Relaxed point defects in Sr6ScAlB6O18 (R-3)

Each is one defect in a periodic cell, named by the atoms that it adds and removes. Nearby atoms may have rearranged, and its site needn't be the most stable one. Unless it was free, the lattice is the bulk crystal's, which may come from another functional.

O in place of one Al atom (Al3B24O73Sc4Sr24, charge -3), loosely relaxed in r2SCAN:
128
Lattice="-6.0199 -10.4267 0 6.0199 -10.4267 0 0 -6.9512 12.0021" pbc="T T T"
Sc -0.002 -20.883 0.087
Sr 0.607 -16.907 0.203
Sr -2.918 -12.91 0.231
Sr 2.33 -11.895 0.206
O -1.154 -15.008 0.449
O 1.534 -14.361 0.447
O -0.382 -12.364 0.463
B 0.432 -8.908 0.858
B -1.907 -6.369 0.855
B 1.467 -5.601 0.855
O 1.447 -9.738 1.238
O -3.124 -6.847 1.242
O 0.518 -19.22 1.33
O -4.881 -11.701 1.307
O 4.329 -10.77 1.285
O 1.663 -4.311 1.255
O -1.507 -17.932 1.372
Al -0.004 -13.921 1.495
O 4.337 -13.154 1.489
O -2.831 -10.481 1.479
O -0.575 -8.545 1.732
O 1.671 -6.666 1.715
O -1.09 -5.675 1.727
B -0.563 -18.687 1.961
B 4.378 -11.927 2.102
B -3.874 -11.115 2.108
O 0.366 -15.491 2.497
O -1.55 -13.459 2.507
O 1.172 -12.829 2.507
Sr -0.632 -10.9 2.741
Sr -2.352 -15.952 2.765
Sr 2.949 -14.898 2.761
Sc 0.023 -6.952 3.041
O -0.748 -18.72 3.342
Sr -5.422 -13.317 3.32
Sr 3.084 -9.579 3.288
Sr -3.609 -8.506 3.263
O 4.335 -11.817 3.437
O -3.856 -11.296 3.433
B 0.496 -15.889 3.829
B -1.936 -13.38 3.848
B 1.425 -12.545 3.848
O 0.233 -19.505 4.113
O 1.563 -16.641 4.201
O -3.085 -13.975 4.257
O 1.49 -11.253 4.257
O 1.182 -8.201 4.285
O -1.617 -7.313 4.305
O 0.515 -5.31 4.276
O -0.51 -15.556 4.722
O 1.673 -13.592 4.719
O -1.13 -12.666 4.718
O -1.353 -9.664 4.712
O -2.932 -17.265 4.782
O 4.416 -14.732 4.767
B -1.375 -8.385 5.164
B 1.959 -7.477 5.175
B -0.514 -5.015 5.16
O 0.36 -22.923 5.57
O -2.212 -20.058 5.586
O 2.257 -19.441 5.667
Sr 3.788 -12.409 5.726
Sr -3.139 -11.407 5.739
Sr -0.66 -17.935 5.765
Sc 0.001 -13.931 5.977
Sr 3.046 -16.485 6.219
Sr 0.669 -10.007 6.246
Sr -3.71 -15.312 6.255
O -1.118 -8.091 6.503
O 1.563 -7.421 6.514
O -0.378 -5.402 6.493
B 0.474 -22.991 6.905
B -2.197 -20.189 6.92
B 1.738 -19.342 6.894
O 1.099 -15.209 7.276
O -1.667 -14.213 7.282
O 0.564 -12.338 7.276
O 1.496 -18.11 7.447
O -4.504 -13.234 7.501
Al 0.007 -6.967 7.503
O 2.788 -10.381 7.565
O -0.554 -22.485 7.728
O 1.641 -20.493 7.709
O -1.194 -19.581 7.702
O -1.694 -16.558 7.783
O 3.127 -14.02 7.764
O -1.465 -11.151 7.757
B 1.915 -14.506 8.144
B -0.444 -11.968 8.144
B -1.483 -15.267 8.158
O 4.478 -16.961 8.539
O -4.882 -16.281 8.557
O 0.383 -8.511 8.572
Sr -0.598 -24.777 8.766
Sr 3.717 -19.432 8.764
Sr -3.115 -18.394 8.807
Sc -0.027 -20.837 8.896
Sr 0.527 -16.945 9.288
Sr -2.914 -12.86 9.273
Sr 2.35 -11.93 9.304
O -1.187 -14.985 9.488
O 1.521 -14.398 9.479
O -0.351 -12.342 9.481
B 4.119 -16.821 9.866
B -4.587 -16.031 9.882
B 0.441 -8.89 9.896
O 1.065 -22.151 10.262
O -1.68 -21.12 10.284
O 0.583 -19.275 10.281
O 2.896 -17.272 10.292
O -4.364 -14.748 10.309
O 1.438 -9.713 10.343
Al -0.007 -13.902 10.5
O -1.669 -23.478 10.679
O 3.105 -20.978 10.686
O -1.456 -18.104 10.713
O -4.371 -17.098 10.744
O 4.937 -16.099 10.726
O -0.603 -8.542 10.745
B -1.453 -22.2 11.123
B 1.886 -21.433 11.115
B -0.451 -18.933 11.138
O 0.339 -15.465 11.529
O -1.531 -13.42 11.523
O 1.176 -12.824 11.525
Sr -2.356 -15.896 11.701
Sr 2.882 -14.951 11.682
Sr -0.55 -10.88 11.733

O in place of one Al atom (Al3B24O73Sc4Sr24, charge +2, atomic moments summing to 2.6 μB), relaxed in r2SCAN:
128
Lattice="-6.0199 -10.4267 0 6.0199 -10.4267 0 0 -6.9512 12.0021" pbc="T T T"
Sr 0.608 -16.946 0.223
Sr -2.912 -12.961 0.222
Sr 2.321 -11.879 0.217
O -1.156 -15.035 0.466
O 1.548 -14.37 0.463
O -0.372 -12.351 0.467
B 0.429 -8.905 0.842
B -1.9 -6.369 0.851
B 1.453 -5.616 0.851
O 0.572 -19.289 1.325
O -4.925 -11.729 1.298
O 4.345 -10.751 1.303
O 1.446 -9.722 1.26
O -3.11 -6.852 1.273
O 1.648 -4.326 1.272
Al 0.01 -13.92 1.495
O -1.488 -18.081 1.567
O 4.377 -13.126 1.617
O -2.839 -10.532 1.573
O -0.595 -8.546 1.709
O 1.669 -6.684 1.71
O -1.079 -5.653 1.711
B -4.009 -11.061 2.033
B -0.466 -18.817 2.099
B 4.477 -11.858 2.117
O 0.389 -15.489 2.513
O -1.548 -13.469 2.491
O 1.176 -12.814 2.515
Sr -2.368 -15.939 2.741
Sr -0.525 -10.845 2.75
Sr 2.945 -14.942 2.761
Sc 0.005 -6.959 3
Sr 3.085 -9.435 3.236
Sr -3.694 -8.36 3.241
Sr 0.594 -3.065 3.233
O -3.986 -10.977 3.396
O -0.475 -18.91 3.456
O 4.591 -11.75 3.47
B 0.464 -15.862 3.843
B -1.885 -13.347 3.824
B 1.449 -12.562 3.847
O 1.491 -16.651 4.287
O -3.091 -13.801 4.284
O 1.601 -11.276 4.29
O 1.087 -8.263 4.286
O -1.679 -7.238 4.284
O 0.592 -5.352 4.273
O -2.935 -17.427 4.706
O -0.575 -15.509 4.702
O 4.611 -14.553 4.749
O 1.693 -13.638 4.703
O -1.02 -12.648 4.667
O -1.656 -9.595 4.727
B -1.458 -8.306 5.148
B 1.905 -7.533 5.143
B -0.419 -4.984 5.152
O 0.153 -20.935 5.293
O 1.134 -19.868 5.549
O 0.698 -22.25 5.582
O -2.173 -20.221 5.637
Sr -0.639 -17.777 5.722
Sr 3.605 -12.442 5.743
Sr -2.857 -11.528 5.778
Sc 0.033 -13.936 5.987
Sr 3.115 -16.334 6.237
Sr -3.64 -15.379 6.236
Sr 0.585 -9.978 6.252
O -1.158 -8.056 6.475
O 1.554 -7.428 6.483
O -0.354 -5.388 6.472
B 0.531 -22.722 6.969
B -2.051 -20.19 6.998
B 1.433 -19.589 6.956
O 1.673 -18.3 7.196
O 1.098 -15.246 7.281
O -1.667 -14.16 7.271
O -4.553 -13.197 7.267
O 0.614 -12.327 7.272
O 2.835 -10.291 7.54
Al 0.005 -6.948 7.492
O -0.587 -22.399 7.653
O -1.075 -19.55 7.694
O -1.666 -16.523 7.702
O 3.11 -14.016 7.722
O -1.404 -11.125 7.739
O 1.645 -20.654 7.76
B -1.466 -15.238 8.13
B 1.907 -14.511 8.145
B -0.405 -11.971 8.146
O 4.472 -16.914 8.507
O -4.855 -16.27 8.53
O 0.367 -8.5 8.537
Sr -0.594 -24.77 8.722
Sr 3.701 -19.403 8.748
Sr -3.124 -18.306 8.806
Sc -0.042 -20.86 9.088
Sr 0.559 -16.94 9.245
Sr -2.908 -12.87 9.278
Sr 2.313 -11.952 9.337
O -1.183 -14.998 9.463
O 1.532 -14.398 9.473
O -0.349 -12.36 9.471
B 4.097 -16.803 9.831
B -4.579 -15.996 9.856
B 0.443 -8.895 9.856
O 2.886 -17.285 10.247
O 1.069 -22.162 10.279
O -1.695 -21.176 10.291
O 0.561 -19.255 10.269
O -4.374 -14.709 10.265
O 1.455 -9.708 10.287
Al -0.007 -13.92 10.496
O -1.658 -23.528 10.709
O 3.113 -20.981 10.694
O -1.477 -18.093 10.728
O -4.37 -17.06 10.736
O 4.917 -16.095 10.71
O -0.593 -8.549 10.725
B 1.909 -21.446 11.141
B -1.461 -22.256 11.153
B -0.462 -18.899 11.157
O 0.344 -15.484 11.512
O -1.541 -13.433 11.517
O 1.168 -12.824 11.521
Sr -2.337 -15.874 11.684
Sr 2.881 -14.955 11.699
Sr -0.568 -10.894 11.704
Sc 5.989 -17.375 11.98

O in place of one Al atom (Al3B24O73Sc4Sr24, charge -2, atomic moments summing to 0.9 μB), loosely relaxed in r2SCAN:
128
Lattice="-6.0199 -10.4267 0 6.0199 -10.4267 0 0 -6.9512 12.0021" pbc="T T T"
Sc 0.009 -20.859 0.091
Sr 0.588 -16.943 0.226
Sr -2.908 -12.899 0.211
Sr 2.348 -11.887 0.219
O 1.536 -14.361 0.446
O -1.147 -15.016 0.452
O -0.369 -12.354 0.453
B 0.45 -8.901 0.845
B -1.914 -6.363 0.846
B 1.457 -5.585 0.849
O 1.465 -9.725 1.24
O -3.124 -6.844 1.248
O 1.648 -4.292 1.245
O 0.549 -19.226 1.265
O -4.858 -11.711 1.279
O 4.352 -10.79 1.309
O -1.521 -18.05 1.507
Al 0.004 -13.916 1.495
O 4.382 -13.167 1.54
O -2.803 -10.504 1.492
O -0.56 -8.533 1.716
O 1.664 -6.644 1.714
O -1.089 -5.66 1.709
B -0.476 -18.719 2.095
B 4.386 -11.929 2.135
B -3.872 -11.111 2.097
O 0.384 -15.476 2.516
O -1.551 -13.456 2.498
O 1.168 -12.804 2.499
Sr -2.316 -15.967 2.729
Sr -0.605 -10.855 2.731
Sr 2.966 -14.903 2.777
Sc 0.006 -6.946 3.011
Sr 0.619 -2.935 3.219
Sr 2.215 -18.911 3.287
Sr 3.199 -9.464 3.262
O -0.361 -18.799 3.429
O -3.926 -11.25 3.429
O 4.298 -11.822 3.477
B 0.501 -15.865 3.849
B -1.939 -13.368 3.832
B 1.419 -12.527 3.836
O 1.581 -16.585 4.259
O -3.099 -13.941 4.255
O 1.514 -11.242 4.272
O 1.136 -8.22 4.261
O -1.676 -7.268 4.274
O 0.528 -5.304 4.265
O -2.946 -17.311 4.716
O -0.531 -15.552 4.725
O 1.651 -13.589 4.705
O -1.125 -12.653 4.704
O -1.495 -9.614 4.717
O 4.521 -14.578 4.797
B -1.422 -8.321 5.138
B 1.938 -7.503 5.136
O -0.104 -21.434 5.232
B -0.469 -4.966 5.164
O 0.567 -22.593 5.587
O -2.246 -19.912 5.591
O 1.598 -19.565 5.566
Sr -0.603 -17.969 5.684
Sr -3.022 -11.325 5.7
Sr 3.568 -12.35 5.762
Sc -0.011 -13.931 5.972
Sr 3.079 -16.383 6.245
Sr -3.631 -15.389 6.227
Sr 0.658 -9.971 6.239
O -1.167 -8.048 6.479
O 1.549 -7.424 6.477
O -0.362 -5.386 6.485
B -2.176 -20.155 6.907
B 1.607 -19.424 6.906
B 0.502 -22.902 7.012
O 1.09 -15.207 7.281
O -1.672 -14.199 7.284
O 0.581 -12.328 7.258
O -4.528 -13.286 7.372
O 1.695 -18.18 7.477
O 2.832 -10.422 7.52
Al 0.008 -6.953 7.492
O -0.564 -22.493 7.72
O 1.667 -20.567 7.73
O -1.159 -19.588 7.705
O -1.666 -16.553 7.739
O 3.117 -14.014 7.741
O -1.441 -11.128 7.731
B -1.468 -15.267 8.147
B 1.904 -14.493 8.146
B -0.43 -11.958 8.128
O 4.489 -16.925 8.539
O -4.855 -16.282 8.532
O 0.377 -8.501 8.539
Sr -0.618 -24.811 8.768
Sr 3.686 -19.406 8.778
Sr -3.104 -18.371 8.793
Sc -0.026 -20.806 8.959
Sr 0.564 -16.942 9.267
Sr -2.903 -12.857 9.266
Sr 2.334 -11.918 9.327
O -1.178 -14.996 9.476
O 1.529 -14.384 9.477
O -0.354 -12.349 9.459
B 4.13 -16.807 9.872
B -4.568 -16.024 9.86
B 0.439 -8.877 9.868
O 1.065 -22.158 10.258
O -1.667 -21.134 10.28
O 0.594 -19.267 10.271
O 2.912 -17.269 10.296
O -4.364 -14.734 10.273
O 1.447 -9.696 10.303
Al -0.004 -13.906 10.499
O -1.664 -23.49 10.689
O 3.108 -20.989 10.686
O -1.444 -18.097 10.696
O -4.352 -17.088 10.723
O 4.946 -16.082 10.727
O -0.599 -8.53 10.721
B -1.446 -22.213 11.129
B 1.89 -21.443 11.119
B -0.441 -18.915 11.135
O 0.355 -15.467 11.517
O -1.539 -13.421 11.511
O 1.166 -12.811 11.521
Sr -2.355 -15.892 11.72
Sr 2.911 -14.946 11.725
Sr -0.562 -10.868 11.701

O in place of one B atom (Al4B23O73Sc4Sr24, charge +1), loosely relaxed in r2SCAN:
128
Lattice="-6.0199 -10.4267 0 6.0199 -10.4267 0 0 -6.9512 12.0021" pbc="T T T"
Sr -2.942 -12.871 0.245
Sr 2.307 -11.898 0.23
Sr 0.609 -16.896 0.278
O -1.182 -15.014 0.499
O 1.53 -14.369 0.469
O -0.387 -12.344 0.465
B 0.447 -8.893 0.855
B -1.901 -6.388 0.862
B 1.489 -5.607 0.853
O 4.303 -10.808 1.178
O 0.554 -19.272 1.295
O -4.955 -11.723 1.286
O 1.466 -9.702 1.278
O -3.115 -6.863 1.286
O 1.665 -4.321 1.29
Al -0.004 -13.896 1.506
O -2.935 -10.499 1.712
O -0.58 -8.535 1.721
O 1.733 -6.683 1.71
O -1.076 -5.671 1.724
O -1.383 -18.036 1.754
O 4.406 -13.114 1.781
O -0.635 -19.175 2.124
B 4.564 -11.801 2.115
B -4.134 -10.994 2.145
O 0.378 -15.447 2.53
O -1.54 -13.413 2.532
O 1.164 -12.783 2.513
Sr -0.588 -10.839 2.746
Sr -2.396 -15.845 2.816
Sr 2.944 -14.939 2.765
Sc 0.028 -6.949 3.007
Sr 3.055 -9.438 3.25
Sr -3.606 -8.366 3.273
Sr 0.568 -3.059 3.253
O 4.867 -11.424 3.417
O -0.204 -19.08 3.524
O -4.5 -10.856 3.472
B 1.46 -12.534 3.839
B 0.461 -15.821 3.858
B -1.898 -13.285 3.862
O 1.486 -16.612 4.297
O -3.108 -13.764 4.292
O 1.664 -11.249 4.269
O 1.101 -8.263 4.293
O -1.637 -7.213 4.295
O 0.612 -5.358 4.291
Al 0.015 -20.909 4.543
O -2.879 -17.503 4.714
O -0.584 -15.464 4.713
O 4.584 -14.613 4.732
O 1.668 -13.602 4.705
O -1.072 -12.567 4.72
O -1.673 -9.573 4.72
B -1.446 -8.294 5.154
B 1.928 -7.538 5.153
B -0.426 -5.006 5.158
O 0.366 -22.443 5.523
O -1.532 -20.381 5.483
O 1.111 -19.731 5.502
Sr -0.566 -17.712 5.81
Sr 3.641 -12.456 5.762
Sr -3.073 -11.465 5.772
Sc 0.005 -13.885 6.009
Sr 3.097 -16.332 6.265
Sr -3.667 -15.344 6.279
Sr 0.572 -10.013 6.257
O -1.15 -8.055 6.478
O 1.559 -7.393 6.476
O -0.354 -5.389 6.485
B -1.901 -20.255 6.817
B 1.429 -19.485 6.834
B 0.438 -22.812 6.859
O 2.914 -10.31 7.245
O 1.647 -18.207 7.26
O 1.072 -15.209 7.291
O -1.67 -14.171 7.296
O -4.563 -13.184 7.293
O 0.599 -12.306 7.301
Al 0.012 -6.955 7.502
O -0.603 -22.452 7.707
O 1.649 -20.569 7.678
O -1.076 -19.544 7.685
O -1.676 -16.529 7.733
O 3.116 -14.031 7.729
O -1.459 -11.144 7.728
B -1.463 -15.244 8.157
B 1.9 -14.495 8.153
B -0.443 -11.955 8.159
O 4.486 -16.933 8.522
O 0.395 -8.532 8.505
O -4.854 -16.283 8.554
Sr 3.643 -19.412 8.724
Sr -3.087 -18.416 8.737
Sr -0.568 -24.748 8.763
Sc -0.014 -20.861 8.994
Sr 2.371 -11.885 9.244
Sr 0.563 -16.966 9.252
Sr -2.931 -12.868 9.265
O -1.168 -15 9.483
O 1.537 -14.366 9.482
O -0.371 -12.336 9.485
B 4.101 -16.803 9.839
B 0.459 -8.945 9.815
B -4.573 -16.023 9.882
O 1.075 -22.162 10.281
O -1.67 -21.16 10.299
O 0.572 -19.274 10.276
O 2.882 -17.262 10.256
O -4.373 -14.741 10.314
O 1.476 -9.73 10.269
Al -0.004 -13.899 10.5
O 3.109 -20.969 10.718
O -1.477 -18.109 10.71
O 4.926 -16.104 10.722
O -0.598 -8.609 10.668
O -1.659 -23.518 10.758
O -4.373 -17.093 10.757
B 1.899 -21.439 11.141
B -0.464 -18.922 11.137
B -1.469 -22.227 11.172
O 0.364 -15.472 11.526
O -1.539 -13.448 11.534
O 1.173 -12.811 11.533
Sr -2.327 -15.936 11.72
Sr 2.884 -14.957 11.674
Sr -0.584 -10.885 11.75
Sc -0.056 -7.074 11.923

O in place of one B atom (Al4B23O73Sc4Sr24, charge -1), loosely relaxed in r2SCAN:
128
Lattice="-6.0199 -10.4267 0 6.0199 -10.4267 0 0 -6.9512 12.0021" pbc="T T T"
Sc -5.885 -10.334 0.062
Sr 2.388 -11.897 0.248
Sr 0.573 -17.145 0.343
Sr -2.917 -12.888 0.267
O -1.154 -15.049 0.494
O 1.549 -14.375 0.488
O -0.355 -12.385 0.476
B 0.416 -8.908 0.842
B -1.889 -6.318 0.847
B 1.452 -5.597 0.846
O -4.726 -9.045 0.918
O -4.935 -11.799 1.313
O 4.351 -10.711 1.252
O 1.418 -9.742 1.265
O -3.116 -6.699 1.305
O 1.67 -4.318 1.284
Al 0.013 -13.944 1.504
O 4.373 -13.062 1.743
O -0.614 -8.544 1.706
O 1.659 -6.672 1.7
O -1.029 -5.619 1.695
O -2.805 -10.783 1.796
O -1.797 -18.035 1.872
B 4.574 -11.757 2.12
B -4.106 -11.03 2.14
O -0.55 -18.712 2.181
O 0.377 -15.495 2.539
O -1.507 -13.484 2.548
O 1.181 -12.82 2.535
Sr 2.934 -14.939 2.741
Sr -0.555 -10.859 2.739
Sr -2.438 -15.856 2.818
Sc -0.007 -6.965 2.982
Sr 2.241 -18.768 3.168
Sr 3.113 -9.42 3.229
Sr 0.553 -3.049 3.237
O -4.533 -10.779 3.447
O 4.859 -11.478 3.455
O -0.454 -19.05 3.631
B 0.442 -15.838 3.872
B -1.89 -13.296 3.858
B 1.467 -12.556 3.86
O 1.46 -16.625 4.334
O -3.123 -13.728 4.279
O 1.671 -11.273 4.291
O 1.106 -8.257 4.257
O -1.694 -7.242 4.26
O 0.586 -5.362 4.277
Al -0.009 -20.857 4.508
O -0.598 -15.464 4.725
O 4.564 -14.601 4.705
O 1.67 -13.624 4.731
O -1.07 -12.578 4.725
O -1.652 -9.6 4.713
O -2.914 -17.44 4.764
B -1.492 -8.31 5.129
B 1.903 -7.532 5.141
B -0.456 -5.007 5.131
O 0.375 -22.413 5.51
O -1.541 -20.404 5.52
O 1.122 -19.73 5.529
Sr -3.087 -11.43 5.726
Sr -0.578 -17.733 5.803
Sr 3.65 -12.456 5.756
Sc -0.004 -13.887 6.01
Sr 3.081 -16.35 6.261
Sr -3.678 -15.351 6.263
Sr 0.563 -9.99 6.25
O -1.212 -8.046 6.463
O 1.507 -7.437 6.46
O -0.407 -5.401 6.451
B 0.447 -22.795 6.84
B -1.895 -20.276 6.852
B 1.435 -19.486 6.857
O 1.637 -18.206 7.297
O 1.067 -15.211 7.297
O -1.677 -14.189 7.288
O -4.556 -13.172 7.268
O 0.59 -12.3 7.294
O 2.914 -10.326 7.277
Al -0.016 -6.959 7.485
O -0.59 -22.448 7.701
O 1.669 -20.566 7.705
O -1.068 -19.566 7.717
O -1.681 -16.54 7.741
O 3.108 -14.024 7.723
O -1.466 -11.139 7.716
B -1.468 -15.255 8.161
B 1.895 -14.49 8.156
B -0.451 -11.947 8.152
O -4.87 -16.238 8.43
O 4.495 -16.921 8.547
O 0.367 -8.521 8.5
Sr -3.089 -18.443 8.729
Sr -0.566 -24.748 8.761
Sr 3.661 -19.394 8.762
Sc 0.013 -20.875 9.02
Sr 0.561 -16.956 9.297
Sr -2.937 -12.881 9.276
Sr 2.352 -11.878 9.272
O -1.163 -14.996 9.477
O 1.529 -14.352 9.48
O -0.384 -12.33 9.476
B -4.532 -16.049 9.759
B 0.441 -8.883 9.842
B 4.144 -16.787 9.883
O -4.345 -14.769 10.215
O 1.075 -22.191 10.305
O -1.649 -21.187 10.3
O 0.599 -19.277 10.286
O 2.914 -17.243 10.295
O 1.462 -9.709 10.262
O -4.308 -17.177 10.525
Al -0.023 -13.898 10.512
O -1.661 -23.541 10.747
O 3.113 -21.001 10.726
O -1.448 -18.12 10.735
O 4.955 -16.043 10.735
O -0.59 -8.536 10.69
B -1.44 -22.259 11.173
B 1.903 -21.476 11.168
B -0.437 -18.935 11.16
O 0.374 -15.457 11.525
O -1.546 -13.448 11.527
O 1.156 -12.787 11.519
Sr 2.893 -14.972 11.727
Sr -0.547 -10.799 11.743
Sr -2.504 -15.964 11.829

O in place of one B atom (Al4B23O73Sc4Sr24, charge -3), relaxed in r2SCAN:
128
Lattice="-6.0199 -10.4267 0 6.0199 -10.4267 0 0 -6.9512 12.0021" pbc="T T T"
Sc -0.003 -20.496 0.239
Sr 0.651 -17.038 0.304
Sr -2.958 -12.834 0.264
Sr 2.389 -11.878 0.265
O -1.14 -15.048 0.489
O 1.556 -14.343 0.507
O -0.38 -12.377 0.504
B 0.438 -8.905 0.81
B -1.885 -6.289 0.853
B 1.412 -5.558 0.852
O -0.974 -18.554 1.021
O -4.659 -8.953 0.973
O 1.412 -9.766 1.218
O -4.974 -11.72 1.321
O 4.302 -10.789 1.332
O -3.099 -6.668 1.326
O 1.668 -4.272 1.268
Al 0.003 -13.935 1.514
O -2.127 -17.951 1.695
O -0.596 -8.548 1.68
O 1.532 -6.602 1.733
O -1.031 -5.589 1.699
O 4.372 -13.127 1.78
O -2.794 -10.815 1.786
B 4.556 -11.83 2.191
B -4.087 -11.058 2.171
O 1.173 -12.816 2.546
O 0.382 -15.486 2.551
O -1.516 -13.5 2.552
Sr -0.509 -10.828 2.732
Sr -2.438 -15.886 2.773
Sr 2.94 -14.954 2.766
Sc -0.032 -6.985 2.983
Sr 2.047 -18.79 3.205
Sr 3.373 -9.309 3.201
Sr 0.571 -3.036 3.274
O 4.873 -11.573 3.517
O -4.455 -10.896 3.505
O -0.309 -19.251 3.747
B 0.434 -15.835 3.884
B -1.889 -13.319 3.863
B 1.477 -12.551 3.868
O 1.127 -8.258 4.234
O -3.115 -13.754 4.3
O 1.699 -11.277 4.298
O -1.731 -7.288 4.257
O 0.583 -5.362 4.279
O 1.466 -16.599 4.352
Al 0.02 -20.812 4.527
O -0.613 -15.489 4.733
O 4.556 -14.623 4.721
O 1.671 -13.626 4.738
O -1.06 -12.605 4.724
O -1.579 -9.653 4.703
O -2.899 -17.446 4.761
B -1.48 -8.356 5.108
B 1.916 -7.548 5.123
B -0.451 -5.016 5.136
O 0.397 -22.429 5.545
O -1.533 -20.501 5.641
O 1.314 -19.825 5.638
Sr -0.543 -17.872 5.715
Sr 3.673 -12.455 5.742
Sr -3.08 -11.442 5.711
Sc 0.002 -13.917 6.009
Sr 0.602 -10.001 6.224
Sr 3.088 -16.391 6.272
Sr -3.654 -15.386 6.262
O -1.18 -8.088 6.439
O 1.52 -7.46 6.451
O -0.394 -5.416 6.453
B 0.466 -22.803 6.869
B -1.904 -20.311 6.939
B 1.516 -19.529 6.955
O 1.089 -15.216 7.294
O -1.677 -14.192 7.284
O -4.549 -13.201 7.296
O 0.592 -12.315 7.29
O 1.664 -18.233 7.371
O 2.888 -10.316 7.374
Al -0.009 -6.984 7.471
O -0.562 -22.445 7.74
O -1.684 -16.542 7.746
O 3.126 -14.029 7.723
O -1.456 -11.148 7.698
O 1.702 -20.59 7.844
O -1.08 -19.567 7.786
B 1.906 -14.479 8.149
B -0.447 -11.954 8.144
B -1.473 -15.257 8.162
O 4.444 -16.984 8.442
O -4.875 -16.266 8.434
O 0.37 -8.515 8.518
Sr -0.553 -24.757 8.744
Sr 3.707 -19.421 8.783
Sr -3.108 -18.423 8.765
Sc 0.007 -20.861 9.058
Sr 0.539 -16.958 9.295
Sr -2.934 -12.872 9.266
Sr 2.346 -11.854 9.309
O -1.17 -14.986 9.477
O 1.523 -14.314 9.462
O -0.391 -12.32 9.473
B 4.133 -16.832 9.785
B -4.55 -16.057 9.773
B 0.42 -8.838 9.881
O 2.917 -17.284 10.248
O -4.353 -14.757 10.189
O 1.092 -22.171 10.329
O -1.666 -21.11 10.333
O 0.595 -19.264 10.328
O 1.441 -9.674 10.3
Al -0.022 -13.885 10.517
O -4.331 -17.147 10.574
O 4.97 -16.079 10.56
O -1.683 -23.463 10.666
O -0.635 -8.519 10.696
O 3.132 -20.996 10.754
O -1.444 -18.091 10.761
B -1.452 -22.216 11.168
B 1.918 -21.454 11.191
B -0.445 -18.92 11.192
O 0.39 -15.432 11.499
O -1.553 -13.432 11.527
O 1.14 -12.749 11.516
Sr 2.959 -14.956 11.64
Sr -0.531 -10.747 11.771
Sr -2.521 -15.952 11.86

O in place of one B atom (Al4B23O73Sc4Sr24, charge -2, atomic moments summing to 0.9 μB), loosely relaxed in r2SCAN:
128
Lattice="-6.0199 -10.4267 0 6.0199 -10.4267 0 0 -6.9512 12.0021" pbc="T T T"
Sc 0.084 -20.649 0.157
Sr 0.652 -17.063 0.28
Sr -2.929 -12.858 0.271
Sr 2.386 -11.882 0.263
O -1.142 -15.054 0.498
O 1.56 -14.357 0.498
O -0.366 -12.38 0.493
B 0.415 -8.906 0.819
B -1.891 -6.3 0.849
B 1.418 -5.578 0.845
O -4.705 -8.983 0.955
O 1.416 -9.741 1.226
O -4.94 -11.761 1.318
O 4.328 -10.764 1.298
O -3.108 -6.683 1.319
O 1.665 -4.296 1.269
O -0.817 -18.538 1.546
Al 0.013 -13.937 1.512
O -2.077 -17.97 1.699
O -0.61 -8.551 1.694
O 1.576 -6.638 1.711
O -1.03 -5.607 1.694
O 4.371 -13.107 1.758
O -2.789 -10.8 1.785
B 4.563 -11.809 2.162
B -4.074 -11.064 2.168
O 0.388 -15.483 2.546
O -1.509 -13.489 2.549
O 1.183 -12.811 2.539
Sr -0.522 -10.835 2.747
Sr -2.45 -15.854 2.794
Sr 2.943 -14.953 2.758
Sc -0.03 -6.982 2.985
Sr 2.088 -18.778 3.196
Sr 3.283 -9.36 3.221
Sr 0.56 -3.04 3.265
O 4.864 -11.549 3.494
O -4.468 -10.874 3.489
O -0.334 -19.233 3.704
B 0.437 -15.833 3.877
B -1.888 -13.305 3.859
B 1.482 -12.547 3.862
O 1.12 -8.262 4.235
O 1.462 -16.604 4.348
O -3.116 -13.747 4.288
O 1.703 -11.269 4.288
O -1.719 -7.272 4.262
O 0.584 -5.366 4.28
Al 0.011 -20.828 4.511
O -2.902 -17.452 4.745
O -0.612 -15.478 4.725
O 4.561 -14.619 4.719
O 1.673 -13.618 4.735
O -1.065 -12.59 4.723
O -1.594 -9.632 4.726
B -1.487 -8.334 5.127
B 1.912 -7.545 5.121
B -0.452 -5.016 5.14
O 0.385 -22.429 5.531
O -1.54 -20.472 5.597
O 1.252 -19.8 5.607
Sr -0.552 -17.829 5.724
Sr 3.67 -12.452 5.747
Sr -3.087 -11.434 5.711
Sc -0.003 -13.906 6.003
Sr 0.585 -9.997 6.233
Sr 3.086 -16.377 6.269
Sr -3.656 -15.374 6.259
O 1.518 -7.45 6.446
O -1.2 -8.057 6.462
O -0.396 -5.41 6.46
B 0.458 -22.806 6.856
B -1.9 -20.304 6.908
B 1.493 -19.517 6.926
O 1.664 -18.225 7.349
O 1.08 -15.212 7.29
O -1.68 -14.188 7.276
O -4.553 -13.197 7.282
O 0.589 -12.309 7.287
O 2.898 -10.319 7.344
Al -0.004 -6.97 7.482
O -0.57 -22.452 7.729
O -1.674 -16.542 7.73
O 3.116 -14.027 7.734
O -1.456 -11.134 7.701
O 1.697 -20.583 7.803
O -1.073 -19.571 7.76
B -0.45 -11.946 8.142
B -1.475 -15.255 8.15
B 1.895 -14.483 8.151
O -4.855 -16.255 8.431
O 4.498 -16.929 8.525
O 0.375 -8.516 8.51
Sr -3.097 -18.428 8.744
Sr -0.559 -24.756 8.754
Sr 3.696 -19.391 8.778
Sc 0.01 -20.87 9.042
Sr -2.937 -12.863 9.248
Sr 0.524 -16.97 9.281
Sr 2.349 -11.865 9.289
O -1.184 -14.99 9.469
O 1.506 -14.332 9.467
O -0.395 -12.322 9.469
B -4.531 -16.051 9.765
B 4.145 -16.797 9.86
B 0.441 -8.848 9.866
O -4.342 -14.762 10.199
O 1.096 -22.177 10.318
O -1.657 -21.161 10.321
O 0.598 -19.271 10.311
O 2.912 -17.251 10.271
O 1.454 -9.689 10.283
Al -0.048 -13.886 10.504
O -4.324 -17.157 10.559
O -1.672 -23.515 10.719
O 3.127 -20.98 10.738
O -1.448 -18.111 10.749
O 4.942 -16.038 10.7
O -0.595 -8.504 10.703
B -1.447 -22.247 11.178
B 1.92 -21.454 11.179
B -0.44 -18.927 11.18
O 0.35 -15.445 11.502
O -1.567 -13.432 11.521
O 1.137 -12.771 11.511
Sr 2.844 -14.96 11.626
Sr -0.539 -10.765 11.758
Sr -2.514 -15.967 11.854
